Relaxed structures: Fd-3m C(110) on F-43m CdS(110)

8 cells of C(110) on 3 of CdS(110), with [001] along [1-1-2]; the film is strained by +0.9% and +0.9% in the plane and +0.0% along its normal. The learned potential PET-MAD placed the film on the substrate, for up to three pairs of terminations. DFT then relaxed up to 6 Å on each side of the interface, with the rest of the substrate held and the rest of the film rigid, and the same atoms of each slab alone.

The interface (C176Cd33H16S33), relaxed in r2SCAN+rVV10:
258
Lattice="4.1451 5.862 0 -8.2902 5.862 0 0 0 50.4" pbc="T T F"
S -2.065 1.59 7.212
S -6.21 7.452 7.212
S -2.065 7.452 7.212
Cd 0.007 0.443 7.861
Cd -4.138 6.305 7.861
Cd 0.007 6.305 7.861
Cd -2.067 2.965 9.309
Cd 2.078 2.965 9.309
Cd -2.067 8.827 9.309
S -4.14 4.418 9.478
S 0.005 4.418 9.478
S -4.14 10.28 9.478
S -2.069 1.511 11.45
S -6.214 7.373 11.45
S -2.069 7.373 11.45
Cd 0.003 0.048 11.544
Cd -4.142 5.91 11.544
Cd 0.003 5.91 11.544
Cd -2.072 2.931 13.554
Cd 2.072 2.931 13.554
S -4.145 4.396 13.554
S 0 4.397 13.554
Cd -2.072 8.793 13.554
S -4.145 10.258 13.554
Cd 0 0 15.627
S -2.073 1.466 15.627
Cd -4.145 5.862 15.627
Cd 0 5.862 15.627
S -6.218 7.327 15.627
S -2.073 7.328 15.627
Cd -2.072 2.931 17.699
Cd 2.072 2.931 17.699
S -4.145 4.396 17.699
S 0 4.397 17.699
Cd -2.072 8.793 17.699
S -4.145 10.258 17.699
Cd 0 0 19.772
S -2.073 1.466 19.772
Cd -4.145 5.862 19.772
Cd 0 5.862 19.772
S -6.218 7.327 19.772
S -2.073 7.328 19.772
Cd -2.072 2.931 21.844
Cd 2.072 2.931 21.844
S -4.145 4.396 21.844
S 0 4.397 21.844
Cd -2.072 8.793 21.844
S -4.145 10.258 21.844
Cd 0.172 6.04 23.723
Cd -0.158 0.14 23.819
Cd -4.058 5.852 23.912
S -6.218 7.236 23.901
S -2.005 7.324 23.884
S -2.062 1.695 24.069
S -4.158 10.056 25.666
Cd 1.893 3.026 25.762
S -0.125 4.475 25.765
Cd -1.916 8.919 25.794
S -4.003 4.555 26.092
Cd -1.845 3.607 27.423
Cd 0.344 6.153 27.486
S 2.671 6.868 27.849
Cd -4.136 6.095 28.018
Cd -3.868 10.463 28.059
S -1.137 8.103 28.157
S 1.584 2.247 28.418
C -1.247 1.614 29.594
C 0.326 1.495 29.743
C -1.879 3.028 29.657
C -1.89 7.348 29.666
C -3.442 7.419 29.658
C -4.025 8.82 29.651
C -3.372 3.133 29.842
C -3.979 4.426 29.805
C 0.128 5.837 29.814
C -7.495 5.926 29.783
C -5.581 8.872 29.752
C 2.169 4.413 29.875
C -5.431 4.537 29.896
C 0.775 4.547 29.884
C -6.038 5.804 29.87
C -1.283 5.977 29.872
C -1.351 3.727 30.934
C 0.174 3.674 30.943
C 2.82 5.23 30.929
C -3.921 6.679 30.94
C 0.764 6.714 30.895
C 2.312 6.68 30.884
C -1.356 8.118 30.94
C 0.195 8.125 30.914
C -1.923 9.528 30.918
C -3.469 9.568 30.924
C 0.74 2.253 30.989
C -3.404 5.229 30.961
C -1.886 5.176 30.951
C -5.456 6.682 30.954
C -6.017 8.11 30.999
C -3.947 11.044 30.96
C -1.341 1.536 32.191
C 0.206 1.518 32.221
C -3.418 3.002 32.215
C -1.868 2.994 32.203
C -5.5 4.449 32.215
C -3.941 4.463 32.215
C 0.726 4.466 32.214
C 2.273 4.466 32.222
C -7.564 5.915 32.222
C -6.007 5.911 32.22
C -1.337 5.931 32.219
C 0.216 5.935 32.202
C -3.416 7.397 32.21
C -1.864 7.388 32.207
C -5.49 8.862 32.226
C -3.944 8.855 32.211
C 0.725 2.262 33.469
C -1.347 3.728 33.469
C 0.207 3.728 33.469
C -3.42 5.193 33.469
C -1.865 5.193 33.469
C 2.798 5.193 33.469
C -5.492 6.659 33.469
C -3.938 6.659 33.469
C 0.725 6.659 33.469
C 2.28 6.659 33.469
C -6.01 8.124 33.469
C -1.347 8.124 33.469
C 0.207 8.124 33.469
C -3.42 9.589 33.469
C -1.865 9.589 33.469
C -3.938 11.055 33.469
C -1.347 1.529 34.727
C 0.207 1.529 34.727
C -3.42 2.995 34.727
C -1.865 2.995 34.727
C -5.492 4.46 34.727
C -3.938 4.46 34.727
C 0.725 4.46 34.727
C 2.28 4.46 34.727
C -7.565 5.926 34.727
C -6.01 5.926 34.727
C -1.347 5.926 34.727
C 0.207 5.926 34.727
C -3.42 7.391 34.727
C -1.865 7.391 34.727
C -5.492 8.857 34.727
C -3.938 8.857 34.727
C 0.725 2.262 35.985
C -1.347 3.728 35.985
C 0.207 3.728 35.985
C -3.42 5.193 35.985
C -1.865 5.193 35.985
C 2.798 5.193 35.985
C -5.492 6.659 35.985
C -3.938 6.659 35.985
C 0.725 6.659 35.985
C 2.28 6.659 35.985
C -6.01 8.124 35.985
C -1.347 8.124 35.985
C 0.207 8.124 35.985
C -3.42 9.589 35.985
C -1.865 9.589 35.985
C -3.938 11.055 35.985
C -1.347 1.529 37.244
C 0.207 1.529 37.244
C -3.42 2.995 37.244
C -1.865 2.995 37.244
C -5.492 4.46 37.244
C -3.938 4.46 37.244
C 0.725 4.46 37.244
C 2.28 4.46 37.244
C -7.565 5.926 37.244
C -6.01 5.926 37.244
C -1.347 5.926 37.244
C 0.207 5.926 37.244
C -3.42 7.391 37.244
C -1.865 7.391 37.244
C -5.492 8.857 37.244
C -3.938 8.857 37.244
C 0.725 2.262 38.502
C -1.347 3.728 38.502
C 0.207 3.728 38.502
C -3.42 5.193 38.502
C -1.865 5.193 38.502
C 2.798 5.193 38.502
C -5.492 6.659 38.502
C -3.938 6.659 38.502
C 0.725 6.659 38.502
C 2.28 6.659 38.502
C -6.01 8.124 38.502
C -1.347 8.124 38.502
C 0.207 8.124 38.502
C -3.42 9.589 38.502
C -1.865 9.589 38.502
C -3.938 11.055 38.502
C -1.347 1.53 39.754
C 0.208 1.53 39.754
C -3.42 2.995 39.754
C -1.865 2.996 39.754
C -5.492 4.46 39.754
C -3.937 4.461 39.754
C 0.725 4.46 39.754
C 2.28 4.461 39.754
C -7.565 5.926 39.754
C -6.01 5.927 39.754
C -1.347 5.926 39.754
C 0.208 5.927 39.754
C -3.42 7.391 39.754
C -1.865 7.392 39.754
C -5.492 8.857 39.754
C -3.937 8.858 39.754
C 0.728 2.266 41.009
C -1.345 3.731 41.009
C 0.206 3.725 41.009
C -3.417 5.197 41.009
C -1.867 5.191 41.009
C 2.8 5.197 41.009
C -5.49 6.662 41.009
C -3.939 6.656 41.009
C 0.728 6.662 41.009
C 2.278 6.656 41.009
C -6.012 8.121 41.009
C -1.345 8.128 41.009
C 0.206 8.121 41.009
C -3.417 9.593 41.009
C -1.867 9.587 41.009
C -3.939 11.053 41.009
C -1.335 1.548 42.233
C 0.196 1.514 42.233
C -3.407 3.014 42.233
C -1.877 2.979 42.233
C -3.949 4.445 42.233
C 2.268 4.445 42.233
C -5.48 4.479 42.233
C 0.738 4.479 42.233
C -7.552 5.945 42.233
C -6.022 5.91 42.233
C -1.334 5.945 42.233
C 0.196 5.91 42.233
C -3.407 7.41 42.233
C -1.877 7.376 42.233
C -3.949 8.841 42.233
C -5.48 8.876 42.233
H 0.543 2 43.147
H -1.529 3.466 43.147
H 0.392 3.993 43.148
H -3.602 4.931 43.147
H 2.616 4.931 43.147
H -1.68 5.458 43.148
H -5.674 6.397 43.147
H 0.543 6.397 43.147
H -3.753 6.924 43.148
H 2.465 6.924 43.148
H -1.529 7.862 43.147
H -5.825 8.389 43.148
H 0.392 8.389 43.148
H -3.602 9.328 43.147
H -1.68 9.855 43.148
H -3.753 11.32 43.148

The strained slab of Fd-3m C(110) alone (C176H16), relaxed in r2SCAN+rVV10:
192
Lattice="4.1451 5.862 0 -8.2902 5.862 0 0 0 26.88" pbc="T T F"
C 0.164 1.456 6.808
C -1.262 1.635 6.808
C -1.911 2.917 6.809
C -3.336 3.101 6.807
C -3.98 4.385 6.807
C 2.238 4.386 6.811
C -5.406 4.566 6.807
C 0.812 4.567 6.811
C -6.054 5.849 6.808
C 0.163 5.85 6.811
C -7.479 6.035 6.808
C -1.263 6.033 6.811
C -1.909 7.318 6.811
C -3.336 7.494 6.81
C -3.983 8.778 6.811
C -5.409 8.963 6.811
C 0.766 2.308 7.857
C 0.205 3.714 7.855
C -1.308 3.77 7.855
C -3.379 5.237 7.856
C -1.866 5.176 7.855
C 2.841 5.24 7.857
C -3.94 6.642 7.857
C 2.279 6.644 7.853
C -5.452 6.702 7.856
C 0.767 6.704 7.856
C -6.011 8.107 7.857
C 0.207 8.109 7.854
C -1.305 8.171 7.856
C -3.379 9.635 7.854
C -1.867 9.576 7.852
C -3.936 11.041 7.854
C -1.325 1.546 9.147
C 0.226 1.536 9.147
C -3.398 3.013 9.148
C -1.848 3.004 9.147
C -5.471 4.473 9.147
C -3.922 4.471 9.148
C 0.748 4.478 9.149
C 2.297 4.471 9.146
C -7.54 5.941 9.149
C -5.99 5.932 9.147
C -1.324 5.942 9.148
C 0.225 5.936 9.147
C -3.396 7.408 9.149
C -1.846 7.401 9.147
C -5.47 8.875 9.149
C -3.919 8.867 9.145
C 0.744 2.274 10.399
C -1.329 3.74 10.399
C 0.226 3.74 10.399
C -3.401 5.205 10.399
C -1.847 5.205 10.399
C 2.816 5.205 10.399
C -5.474 6.671 10.399
C -3.919 6.671 10.399
C 0.744 6.671 10.399
C 2.298 6.671 10.399
C -5.992 8.136 10.399
C -1.329 8.136 10.399
C 0.226 8.136 10.399
C -3.401 9.602 10.399
C -1.847 9.602 10.399
C -3.919 11.067 10.399
C -1.329 1.542 11.657
C 0.226 1.542 11.657
C -3.401 3.007 11.657
C -1.847 3.007 11.657
C -5.474 4.473 11.657
C -3.919 4.473 11.657
C 0.744 4.473 11.657
C 2.298 4.473 11.657
C -7.546 5.938 11.657
C -5.992 5.938 11.657
C -1.329 5.938 11.657
C 0.226 5.938 11.657
C -3.401 7.404 11.657
C -1.847 7.404 11.657
C -5.474 8.869 11.657
C -3.919 8.869 11.657
C 0.744 2.274 12.915
C -1.329 3.74 12.915
C 0.226 3.74 12.915
C -3.401 5.205 12.915
C -1.847 5.205 12.915
C 2.816 5.205 12.915
C -5.474 6.671 12.915
C -3.919 6.671 12.915
C 0.744 6.671 12.915
C 2.298 6.671 12.915
C -5.992 8.136 12.915
C -1.329 8.136 12.915
C 0.226 8.136 12.915
C -3.401 9.602 12.915
C -1.847 9.602 12.915
C -3.919 11.067 12.915
C -1.329 1.542 14.174
C 0.226 1.542 14.174
C -3.401 3.007 14.174
C -1.847 3.007 14.174
C -5.474 4.473 14.174
C -3.919 4.473 14.174
C 0.744 4.473 14.174
C 2.298 4.473 14.174
C -7.546 5.938 14.174
C -5.992 5.938 14.174
C -1.329 5.938 14.174
C 0.226 5.938 14.174
C -3.401 7.404 14.174
C -1.847 7.404 14.174
C -5.474 8.869 14.174
C -3.919 8.869 14.174
C 0.744 2.274 15.432
C -1.329 3.74 15.432
C 0.226 3.74 15.432
C -3.401 5.205 15.432
C -1.847 5.205 15.432
C 2.816 5.205 15.432
C -5.474 6.671 15.432
C -3.919 6.671 15.432
C 0.744 6.671 15.432
C 2.298 6.671 15.432
C -5.992 8.136 15.432
C -1.329 8.136 15.432
C 0.226 8.136 15.432
C -3.401 9.602 15.432
C -1.847 9.602 15.432
C -3.919 11.067 15.432
C -1.329 1.542 16.684
C 0.226 1.542 16.684
C -3.401 3.007 16.684
C -1.846 3.008 16.684
C -5.474 4.473 16.684
C -3.919 4.473 16.684
C 0.744 4.473 16.684
C 2.299 4.474 16.684
C -7.546 5.938 16.684
C -5.991 5.939 16.684
C -1.329 5.938 16.684
C 0.226 5.939 16.684
C -3.401 7.404 16.684
C -1.846 7.404 16.684
C -5.474 8.869 16.684
C -3.919 8.87 16.684
C 0.746 2.278 17.939
C -1.326 3.744 17.939
C 0.224 3.737 17.939
C -3.399 5.209 17.939
C -1.848 5.203 17.939
C 2.819 5.209 17.939
C -5.471 6.675 17.939
C -3.921 6.668 17.939
C 0.746 6.675 17.939
C 2.297 6.668 17.939
C -5.993 8.134 17.939
C -1.326 8.14 17.939
C 0.224 8.134 17.939
C -3.399 9.605 17.939
C -1.848 9.599 17.939
C -3.921 11.065 17.939
C 0.214 1.526 19.163
C -1.316 1.561 19.163
C -3.388 3.026 19.163
C -1.858 2.992 19.163
C -5.461 4.492 19.163
C -3.931 4.457 19.163
C 0.757 4.492 19.163
C 2.287 4.457 19.163
C -6.003 5.923 19.163
C 0.214 5.923 19.163
C -7.534 5.957 19.163
C -1.316 5.957 19.163
C -3.388 7.423 19.163
C -1.858 7.388 19.163
C -5.461 8.888 19.163
C -3.931 8.854 19.163
H 0.562 2.013 20.077
H -1.511 3.478 20.077
H 0.411 4.005 20.078
H -3.583 4.944 20.077
H 2.634 4.944 20.077
H -1.662 5.471 20.078
H -5.656 6.409 20.077
H 0.562 6.409 20.077
H -3.734 6.936 20.078
H 2.483 6.936 20.078
H -1.511 7.875 20.077
H -5.807 8.402 20.078
H 0.411 8.402 20.078
H -3.583 9.34 20.077
H -1.662 9.867 20.078
H -3.734 11.333 20.078
